Relaxed structures: F-43m YNiSb(110) on Fm-3m Rb2S(110)

3 cells of YNiSb(110) on 2 of Rb2S(110), with [1-1-2] along [001]; the film is strained by −0.2% and −0.2% in the plane and +0.2% along its normal. The learned potential PET-MAD placed the film on the substrate, for up to three pairs of terminations. DFT then relaxed up to 6 Å on each side of the interface, with the rest of the substrate held and the rest of the film rigid, and the same atoms of each slab alone.

The interface (30 Ni, 28 Rb, 14 S, 30 Sb and 30 Y atoms), relaxed in r2SCAN+rVV10:
132
Lattice="0 7.7169 0 -10.9133 0 0 0 0 53.76" pbc="T T F"
Rb -8.189 1.824 7.166
Rb -2.733 1.824 7.166
Rb -8.188 5.889 7.166
Rb -2.732 5.889 7.166
S -5.465 7.713 7.397
S -0.009 7.713 7.397
S -8.192 3.857 9.843
S -2.735 3.857 9.843
Rb -5.46 1.948 9.989
Rb -0.003 1.948 9.989
Rb -5.461 5.764 9.994
Rb -0.005 5.764 9.994
S -5.457 0 12.674
S 0 0 12.674
Rb -8.185 1.929 12.674
Rb -2.728 1.929 12.674
Rb -8.185 5.788 12.674
Rb -2.728 5.788 12.674
Rb -5.457 1.929 15.403
Rb 0 1.929 15.403
S -8.185 3.858 15.403
S -2.728 3.858 15.403
Rb -5.457 5.788 15.403
Rb 0 5.788 15.403
S -5.457 0 18.131
S 0 0 18.131
Rb -8.185 1.929 18.131
Rb -2.728 1.929 18.131
Rb -8.185 5.788 18.131
Rb -2.728 5.788 18.131
Rb -0.077 5.313 20.256
Rb -5.516 2.006 20.627
S -8.162 3.879 20.706
S -2.713 3.66 20.93
Rb -5.251 5.659 21.238
Rb -10.861 1.766 21.386
Rb -8.617 6.214 23.005
Rb -3.811 1.199 23.765
Rb -7.692 3.15 23.828
Rb -1.375 5.253 23.866
S -9.732 0.889 24.59
S -5.89 6.122 24.578
Y -7.608 7.6 26.283
Y -0.274 2.331 26.38
Sb -9.474 4.998 26.428
Y -4.119 5.063 26.411
Sb -5.759 2.442 26.522
Ni -6.807 4.985 26.512
Ni -10.386 7.456 26.503
Sb -2.157 7.562 26.508
Ni -3.1 2.385 26.602
Sb -2.184 3.689 28.613
Sb -9.468 1.054 28.652
Ni -6.777 1.054 28.661
Y -4.025 1.075 28.702
Ni -10.409 3.623 28.657
Y -7.682 3.654 28.661
Sb -5.886 6.244 28.672
Ni -3.152 6.21 28.679
Y -0.386 6.212 28.686
Sb -5.859 2.368 30.903
Ni -3.119 2.374 30.916
Y -0.396 2.366 30.878
Sb -9.486 4.931 30.908
Ni -6.762 4.943 30.905
Y -4.033 4.932 30.885
Ni -10.393 7.517 30.91
Y -7.674 7.512 30.901
Sb -2.211 7.506 30.912
Sb -9.488 1.08 33.128
Ni -6.761 1.082 33.129
Y -4.032 1.082 33.129
Ni -10.399 3.654 33.129
Y -7.67 3.654 33.129
Sb -2.212 3.652 33.128
Sb -5.85 6.224 33.128
Ni -3.123 6.226 33.129
Y -0.395 6.227 33.129
Sb -5.85 2.366 35.365
Ni -3.123 2.368 35.366
Y -0.395 2.368 35.365
Sb -9.488 4.938 35.365
Ni -6.761 4.94 35.366
Y -4.032 4.941 35.365
Ni -10.399 7.512 35.366
Y -7.67 7.513 35.365
Sb -2.212 7.51 35.365
Sb -9.488 1.08 37.602
Ni -6.761 1.082 37.603
Y -4.032 1.082 37.602
Ni -10.399 3.654 37.603
Y -7.67 3.654 37.602
Sb -2.212 3.652 37.602
Sb -5.85 6.224 37.602
Ni -3.123 6.226 37.603
Y -0.395 6.227 37.602
Sb -5.85 2.366 39.839
Ni -3.123 2.368 39.84
Y -0.395 2.368 39.839
Sb -9.488 4.938 39.839
Ni -6.761 4.94 39.84
Y -4.032 4.941 39.839
Ni -10.399 7.512 39.84
Y -7.67 7.513 39.839
Sb -2.212 7.51 39.839
Sb -9.488 1.08 42.076
Ni -6.761 1.082 42.077
Y -4.032 1.082 42.076
Ni -10.399 3.654 42.077
Y -7.67 3.654 42.076
Sb -2.212 3.652 42.076
Sb -5.85 6.224 42.076
Ni -3.123 6.226 42.077
Y -0.395 6.227 42.076
Ni -3.136 2.347 44.311
Sb -5.845 2.376 44.326
Y -0.397 2.362 44.304
Sb -9.483 4.948 44.326
Ni -6.774 4.92 44.311
Y -4.035 4.935 44.304
Ni -10.412 7.492 44.311
Y -7.673 7.507 44.304
Sb -2.208 7.52 44.326
Ni -6.798 1.026 46.365
Ni -10.435 3.599 46.365
Ni -3.16 6.171 46.365
Sb -9.452 1.129 46.616
Y -4.008 1.119 46.556
Y -7.646 3.691 46.556
Sb -2.177 3.701 46.616
Sb -5.814 6.273 46.616
Y -0.37 6.264 46.556

The strained slab of F-43m YNiSb(110) alone (30 Ni, 30 Sb and 30 Y atoms), relaxed in r2SCAN+rVV10:
90
Lattice="0 7.7169 0 -10.9133 0 0 0 0 33.6" pbc="T T F"
Sb -5.825 2.388 6.672
Sb -9.463 4.96 6.672
Sb -2.188 7.532 6.672
Y -0.377 2.374 6.753
Y -4.015 4.946 6.753
Y -7.652 7.519 6.753
Ni -3.136 2.331 6.954
Ni -6.774 4.904 6.954
Ni -10.411 7.476 6.954
Ni -6.797 1.018 8.975
Sb -9.475 1.084 8.957
Y -4.031 1.069 8.973
Ni -10.435 3.591 8.975
Y -7.669 3.641 8.973
Sb -2.199 3.656 8.957
Sb -5.837 6.229 8.957
Ni -3.16 6.163 8.975
Y -0.393 6.213 8.973
Sb -5.853 2.35 11.21
Ni -3.118 2.362 11.218
Y -0.397 2.35 11.203
Sb -9.491 4.922 11.21
Ni -6.756 4.934 11.217
Y -4.034 4.922 11.203
Ni -10.394 7.507 11.218
Y -7.672 7.495 11.203
Sb -2.215 7.495 11.21
Sb -9.486 1.07 13.437
Ni -6.759 1.072 13.438
Y -4.03 1.073 13.437
Ni -10.397 3.644 13.438
Y -7.668 3.645 13.437
Sb -2.21 3.642 13.437
Sb -5.848 6.215 13.437
Ni -3.121 6.217 13.438
Y -0.393 6.217 13.437
Sb -5.848 2.356 15.674
Ni -3.121 2.358 15.675
Y -0.393 2.359 15.674
Sb -9.486 4.928 15.674
Ni -6.759 4.931 15.675
Y -4.03 4.931 15.674
Ni -10.397 7.503 15.675
Y -7.668 7.503 15.674
Sb -2.21 7.501 15.674
Sb -9.486 1.07 17.91
Ni -6.759 1.072 17.911
Y -4.03 1.073 17.911
Ni -10.397 3.644 17.911
Y -7.668 3.645 17.911
Sb -2.21 3.642 17.91
Sb -5.848 6.215 17.91
Ni -3.121 6.217 17.911
Y -0.393 6.217 17.911
Sb -5.848 2.356 20.147
Ni -3.121 2.358 20.148
Y -0.393 2.359 20.148
Sb -9.486 4.928 20.147
Ni -6.759 4.931 20.148
Y -4.03 4.931 20.148
Ni -10.397 7.503 20.148
Y -7.668 7.503 20.148
Sb -2.21 7.501 20.147
Sb -9.486 1.07 22.384
Ni -6.759 1.072 22.385
Y -4.03 1.073 22.385
Ni -10.397 3.644 22.385
Y -7.668 3.645 22.385
Sb -2.21 3.642 22.384
Sb -5.848 6.215 22.384
Ni -3.121 6.217 22.385
Y -0.393 6.217 22.385
Ni -3.134 2.338 24.62
Sb -5.843 2.366 24.635
Y -0.395 2.353 24.613
Sb -9.481 4.939 24.635
Ni -6.772 4.91 24.62
Y -4.033 4.925 24.613
Ni -10.41 7.482 24.62
Y -7.671 7.497 24.613
Sb -2.206 7.511 24.635
Ni -6.796 1.017 26.673
Ni -10.433 3.589 26.673
Ni -3.158 6.161 26.673
Sb -9.45 1.119 26.925
Y -4.006 1.109 26.865
Y -7.644 3.682 26.865
Sb -2.175 3.691 26.925
Sb -5.812 6.263 26.925
Y -0.368 6.254 26.865
